Relaxed structures: I-4 ZnGa2Te4(001) on Pm-3m BaSnO3(110)

2 cells of ZnGa2Te4(001) on 3 of BaSnO3(110), with [010] along [1-10]; the film is strained by +3.5% and −2.5% in the plane and −0.3% along its normal. The learned potential PET-MAD placed the film on the substrate, for up to three pairs of terminations. DFT then relaxed up to 6 Å on each side of the interface, with the rest of the substrate held and the rest of the film rigid, and the same atoms of each slab alone.

The interface (21 Ba, 16 Ga, 63 O, 21 Sn, 32 Te and 8 Zn atoms), relaxed in r2SCAN+rVV10:
161
Lattice="0 5.8312 0 -12.3698 0 0 0 0 57.6" pbc="T T F"
O -10.307 4.471 6.501
O -6.184 4.471 6.501
O -2.061 4.471 6.501
Ba -8.245 5.684 7.51
Ba -4.122 5.684 7.51
Ba 0.001 5.684 7.51
O -8.245 2.621 7.653
O -4.122 2.621 7.653
O 0.001 2.621 7.653
Sn -10.307 2.974 7.75
Sn -6.183 2.974 7.75
Sn -2.06 2.974 7.75
O -10.308 1.304 8.949
O -6.185 1.304 8.949
O -2.061 1.304 8.949
O -10.312 4.23 9.322
O -6.188 4.23 9.322
O -2.065 4.23 9.322
O -8.247 0.017 10.581
O -4.124 0.017 10.581
O -0.001 0.017 10.581
Ba -8.249 2.889 10.631
Ba -4.126 2.889 10.631
Ba -0.003 2.889 10.631
Sn -10.309 5.826 10.585
Sn -6.185 5.826 10.585
Sn -2.062 5.826 10.585
O -10.308 1.458 12.054
O -6.185 1.458 12.054
O -2.062 1.458 12.054
O -10.308 4.373 12.054
O -6.185 4.373 12.054
O -2.062 4.373 12.054
Ba -8.246 0 13.511
Ba -4.123 0 13.511
Ba 0 0 13.511
Sn -10.308 2.916 13.511
O -8.246 2.916 13.511
Sn -6.185 2.916 13.511
O -4.123 2.916 13.511
Sn -2.062 2.916 13.511
O 0 2.916 13.511
O -10.308 1.458 14.969
O -6.185 1.458 14.969
O -2.062 1.458 14.969
O -10.308 4.373 14.969
O -6.185 4.373 14.969
O -2.062 4.373 14.969
Sn -10.308 0 16.427
O -8.246 0 16.427
Sn -6.185 0 16.427
O -4.123 0 16.427
Sn -2.062 0 16.427
O 0 0 16.427
Ba -8.246 2.916 16.427
Ba -4.123 2.916 16.427
Ba 0 2.916 16.427
O -10.308 1.458 17.885
O -6.185 1.458 17.885
O -2.062 1.458 17.885
O -10.308 4.373 17.885
O -6.185 4.373 17.885
O -2.062 4.373 17.885
Ba -8.246 0 19.343
Ba -4.123 0 19.343
Ba 0 0 19.343
Sn -10.308 2.916 19.343
O -8.246 2.916 19.343
Sn -6.185 2.916 19.343
O -4.123 2.916 19.343
Sn -2.062 2.916 19.343
O 0 2.916 19.343
O -10.308 1.458 20.8
O -6.185 1.458 20.8
O -2.062 1.458 20.8
O -10.308 4.373 20.8
O -6.185 4.373 20.8
O -2.062 4.373 20.8
O -12.366 0.079 22.135
Ba -12.356 2.905 22.129
Sn -2.029 0.008 22.235
Sn -10.34 0 22.262
Ba -8.208 2.887 22.293
Ba -4.2 2.882 22.279
Sn -6.189 5.79 22.312
O -4.072 5.792 22.341
O -8.301 5.814 22.369
O -10.568 4.288 23.567
O -1.816 4.366 23.628
O -6.145 1.397 23.699
O -1.9 1.398 23.814
O -6.162 4.335 23.82
O -10.506 1.415 23.905
O -8.339 2.845 24.953
O -4.004 2.837 25.042
Sn -2.067 3.006 25.038
Ba -12.326 0.005 25.23
Sn -10.299 3.048 25.151
Ba -4.143 5.822 25.204
Ba -8.226 5.805 25.288
Sn -6.208 2.836 25.403
O -0.116 2.697 25.856
O -10.3 4.599 26.302
O -1.993 4.471 26.462
O -6.139 4.79 26.663
Ga -0.829 3.508 27.561
Te -8.8 2.143 28.333
Te -2.539 1.731 28.439
Te -5.588 5.246 28.499
Te -11.705 5.099 28.831
Ga -4.29 3.271 29.814
Zn -7.672 0.419 29.909
Ga -10.331 3.219 30.098
Zn -1.179 0.349 30.302
Te -5.858 1.869 31.42
Te -2.762 4.565 31.591
Te -12.062 2.031 31.705
Te -8.791 4.667 31.675
Ga -10.486 0.371 32.984
Ga -4.301 0.371 32.984
Te -8.859 1.926 34.361
Te -2.674 1.926 34.361
Te -12.115 4.645 34.36
Te -5.93 4.645 34.36
Ga -7.395 0.37 35.915
Ga -1.21 0.37 35.915
Zn -10.486 3.284 35.951
Zn -4.301 3.284 35.951
Te -11.965 1.715 37.503
Te -5.78 1.715 37.503
Te -9.01 4.856 37.502
Te -2.825 4.856 37.502
Ga -7.394 3.287 38.879
Ga -1.209 3.287 38.879
Te -9.022 1.729 40.255
Te -2.837 1.729 40.255
Te -11.951 4.842 40.256
Te -5.766 4.842 40.256
Zn -7.394 0.369 41.846
Zn -1.209 0.369 41.846
Ga -10.487 3.285 41.81
Ga -4.302 3.285 41.81
Te -12.102 1.94 43.397
Te -5.917 1.94 43.397
Te -8.872 4.631 43.398
Te -2.687 4.631 43.398
Ga -10.486 0.371 44.774
Ga -4.301 0.371 44.774
Te -2.664 1.892 46.11
Te -12.129 4.686 46.107
Te -8.903 1.923 46.241
Te -5.887 4.653 46.241
Ga -1.21 0.375 47.681
Ga -7.395 0.37 47.826
Zn -4.3 3.164 47.762
Zn -10.488 3.416 47.758
Te -0.193 2.307 49.293
Te -2.221 4.272 49.295
Te -5.718 1.677 49.378
Te -9.079 4.905 49.381
Ga -7.457 3.22 51.157

The strained slab of I-4 ZnGa2Te4(001) alone (16 Ga, 32 Te and 8 Zn atoms), relaxed in r2SCAN+rVV10:
56
Lattice="0 5.8312 0 -12.3698 0 0 0 0 35.84" pbc="T T F"
Te -9.132 1.484 6.532
Te -5.683 4.762 6.538
Te -3.077 1.386 6.676
Te -11.746 4.849 6.671
Ga -1.23 3.122 6.98
Zn -7.412 0.207 8.062
Ga -10.297 3.033 8.191
Ga -4.524 3.205 8.196
Zn -1.224 0.203 8.317
Te -5.993 1.751 9.798
Te -12.121 1.856 9.784
Te -2.698 4.381 9.786
Te -8.829 4.487 9.794
Ga -10.502 0.203 11.124
Ga -4.317 0.203 11.124
Te -8.874 1.758 12.501
Te -2.689 1.758 12.501
Te -12.13 4.477 12.501
Te -5.945 4.477 12.501
Ga -7.41 0.202 14.055
Ga -1.225 0.202 14.055
Zn -10.502 3.116 14.091
Zn -4.317 3.116 14.091
Te -11.98 1.547 15.643
Te -5.795 1.547 15.643
Te -9.025 4.688 15.642
Te -2.84 4.688 15.642
Ga -7.409 3.119 17.019
Ga -1.224 3.119 17.019
Te -9.038 1.561 18.396
Te -2.853 1.561 18.396
Te -11.967 4.674 18.396
Te -5.782 4.674 18.396
Zn -7.409 0.201 19.986
Zn -1.224 0.201 19.986
Ga -10.503 3.117 19.95
Ga -4.318 3.117 19.95
Te -12.118 1.772 21.537
Te -5.933 1.772 21.537
Te -8.888 4.463 21.538
Te -2.703 4.463 21.538
Ga -10.502 0.203 22.914
Ga -4.317 0.203 22.914
Te -12.144 4.518 24.247
Te -2.679 1.724 24.25
Te -8.918 1.755 24.381
Te -5.902 4.485 24.382
Ga -1.225 0.206 25.821
Zn -4.315 2.996 25.902
Zn -10.504 3.248 25.899
Ga -7.41 0.202 25.966
Te -0.208 2.139 27.434
Te -2.236 4.104 27.435
Te -5.733 1.509 27.518
Te -9.094 4.737 27.521
Ga -7.472 3.052 29.297
